Relaxed crystal structures

Li2IrSn (F-43m), relaxed in PBE:
{"group": "F-43m", "cell": {"a": 6.283}, "sites": [["Sn", "4a", 0, 0, 0], ["Ir", "4c", 0.25, 0.25, 0.25], ["Li", "4b", 0.5, 0.5, 0.5], ["Li", "4d", 0.75, 0.75, 0.75]]}

LiSc2Ir (Fm-3m), relaxed in PBE:
{"group": "Fm-3m", "cell": {"a": 6.54}, "sites": [["Li", "4b", 0.5, 0.5, 0.5], ["Ir", "4a", 0, 0, 0], ["Sc", "8c", 0.25, 0.25, 0.25]]}

Li2MgIr (F-43m), relaxed in PBE:
{"group": "F-43m", "cell": {"a": 6.207}, "sites": [["Mg", "4a", 0, 0, 0], ["Ir", "4c", 0.25, 0.25, 0.25], ["Li", "4b", 0.5, 0.5, 0.5], ["Li", "4d", 0.75, 0.75, 0.75]]}

Li2MgIr (Fm-3m), relaxed in PBE:
{"group": "Fm-3m", "cell": {"a": 6.091}, "sites": [["Mg", "4b", 0.5, 0.5, 0.5], ["Ir", "4a", 0, 0, 0], ["Li", "8c", 0.25, 0.25, 0.25]]}

LiTmIr2 (Fm-3m), relaxed in PBE:
{"group": "Fm-3m", "cell": {"a": 6.383}, "sites": [["Li", "4b", 0.5, 0.5, 0.5], ["Tm", "4a", 0, 0, 0], ["Ir", "8c", 0.25, 0.25, 0.25]]}

LiScIr2 (Fm-3m), relaxed in PBE:
{"group": "Fm-3m", "cell": {"a": 6.193}, "sites": [["Li", "4b", 0.5, 0.5, 0.5], ["Sc", "4a", 0, 0, 0], ["Ir", "8c", 0.25, 0.25, 0.25]]}

Li4IrO5 (I4/m), relaxed in PBE:
{"group": "I4/m", "cell": {"a": 7.057, "c": 3.813}, "sites": [["Ir", "2a", 0, 0, 0], ["O", "2b", 0, 0, 0.5], ["O", "8h", 0.2638, 0.0845, 0], ["Li", "8h", 0.1782, 0.3654, 0]]}

LiIrSn2 (Fm-3m), relaxed in PBE:
{"group": "Fm-3m", "cell": {"a": 6.603}, "sites": [["Li", "4b", 0.5, 0.5, 0.5], ["Ir", "4a", 0, 0, 0], ["Sn", "8c", 0.25, 0.25, 0.25]]}

Li2IrIn (F-43m), relaxed in PBE:
{"group": "F-43m", "cell": {"a": 6.313}, "sites": [["In", "4a", 0, 0, 0], ["Ir", "4c", 0.25, 0.25, 0.25], ["Li", "4b", 0.5, 0.5, 0.5], ["Li", "4d", 0.75, 0.75, 0.75]]}
